Relaxed crystal structures

LiPd4Be3 (Im-3m), relaxed in r2SCAN:
{"group": "Im-3m", "cell": {"a": 5.656}, "sites": [["Li", "2a", 0, 0, 0], ["Be", "6b", 0, 0.5, 0.5], ["Pd", "8c", 0.25, 0.25, 0.25]]}

PdBe (Pm-3m), relaxed in PBEsol:
{"group": "Pm-3m", "cell": {"a": 2.798}, "sites": [["Pd", "1a", 0, 0, 0], ["Be", "1b", 0.5, 0.5, 0.5]]}

FePd7Be8 (Pm-3m), relaxed in r2SCAN:
{"group": "Pm-3m", "cell": {"a": 5.566}, "sites": [["Fe", "1a", 0, 0, 0], ["Pd", "1b", 0.5, 0.5, 0.5], ["Pd", "3c", 0, 0.5, 0.5], ["Pd", "3d", 0.5, 0, 0], ["Be", "8g", 0.2355, 0.2355, 0.2355]]}

CoPd7Be8 (Pm-3m), relaxed in r2SCAN:
{"group": "Pm-3m", "cell": {"a": 5.567}, "sites": [["Co", "1a", 0, 0, 0], ["Pd", "1b", 0.5, 0.5, 0.5], ["Pd", "3c", 0, 0.5, 0.5], ["Pd", "3d", 0.5, 0, 0], ["Be", "8g", 0.2396, 0.2396, 0.2396]]}

MnPd7Be8 (Pm-3m), relaxed in r2SCAN:
{"group": "Pm-3m", "cell": {"a": 5.625}, "sites": [["Mn", "1a", 0, 0, 0], ["Pd", "1b", 0.5, 0.5, 0.5], ["Pd", "3c", 0, 0.5, 0.5], ["Pd", "3d", 0.5, 0, 0], ["Be", "8g", 0.2533, 0.2533, 0.2533]]}

NiPd8Be7 (Pm-3m), relaxed in r2SCAN:
{"group": "Pm-3m", "cell": {"a": 5.666}, "sites": [["Ni", "1a", 0, 0, 0], ["Be", "1b", 0.5, 0.5, 0.5], ["Be", "3c", 0, 0.5, 0.5], ["Be", "3d", 0.5, 0, 0], ["Pd", "8g", 0.2541, 0.2541, 0.2541]]}

FePd7Be8 (Fd-3m), relaxed in r2SCAN:
{"group": "Fd-3m", "origin": 1, "cell": {"a": 11.144}, "sites": [["Fe", "8a", 0, 0, 0], ["Pd", "8b", 0.5, 0.5, 0.5], ["Pd", "48f", 0.2503, 0, 0], ["Be", "16c", 0.125, 0.125, 0.125], ["Be", "16d", 0.625, 0.625, 0.625], ["Be", "32e", 0.8808, 0.8808, 0.8808]]}

ScTi3Pd12 (Im-3m), relaxed in r2SCAN:
{"group": "Im-3m", "cell": {"a": 7.822}, "sites": [["Sc", "2a", 0, 0, 0], ["Ti", "6b", 0, 0.5, 0.5], ["Pd", "24h", 0, 0.2525, 0.2525]]}

FePd7Be8 (I4132), relaxed in r2SCAN:
{"group": "I4_132", "cell": {"a": 11.186}, "sites": [["Fe", "8a", 0.125, 0.125, 0.125], ["Pd", "8b", 0.875, 0.875, 0.875], ["Pd", "24g", 0.125, 0.1241, 0.3741], ["Pd", "24h", 0.125, 0.3753, 0.8747], ["Be", "16e", 0.0033, 0.0033, 0.0033], ["Be", "24f", 0.0049, 0, 0.25], ["Be", "24f", 0.4994, 0, 0.25]]}

FeCoPd14Be16 (Fm-3m), relaxed in r2SCAN:
{"group": "Fm-3m", "cell": {"a": 11.13}, "sites": [["Fe", "4a", 0, 0, 0], ["Co", "4b", 0.5, 0.5, 0.5], ["Pd", "8c", 0.25, 0.25, 0.25], ["Pd", "24d", 0, 0.25, 0.25], ["Pd", "24e", 0.2515, 0, 0], ["Be", "32f", 0.1185, 0.1185, 0.1185], ["Be", "32f", 0.3804, 0.3804, 0.3804]]}

Pd8Be7 (Pm-3m), relaxed in r2SCAN:
{"group": "Pm-3m", "cell": {"a": 5.576}, "sites": [["Be", "1b", 0.5, 0.5, 0.5], ["Be", "3c", 0, 0.5, 0.5], ["Be", "3d", 0.5, 0, 0], ["Pd", "8g", 0.2488, 0.2488, 0.2488]]}

MoPd15Be16 (Fm-3m), relaxed in PBEsol:
{"group": "Fm-3m", "cell": {"a": 11.205}, "sites": [["Mo", "4a", 0, 0, 0], ["Pd", "4b", 0.5, 0.5, 0.5], ["Pd", "8c", 0.25, 0.25, 0.25], ["Pd", "24d", 0, 0.25, 0.25], ["Pd", "24e", 0.2536, 0, 0], ["Be", "32f", 0.1245, 0.1245, 0.1245], ["Be", "32f", 0.3756, 0.3756, 0.3756]]}

RuPd15Be16 (Fm-3m), relaxed in r2SCAN:
{"group": "Fm-3m", "cell": {"a": 11.228}, "sites": [["Ru", "4a", 0, 0, 0], ["Pd", "4b", 0.5, 0.5, 0.5], ["Pd", "8c", 0.25, 0.25, 0.25], ["Pd", "24d", 0, 0.25, 0.25], ["Pd", "24e", 0.2528, 0, 0], ["Be", "32f", 0.1211, 0.1211, 0.1211], ["Be", "32f", 0.3745, 0.3745, 0.3745]]}
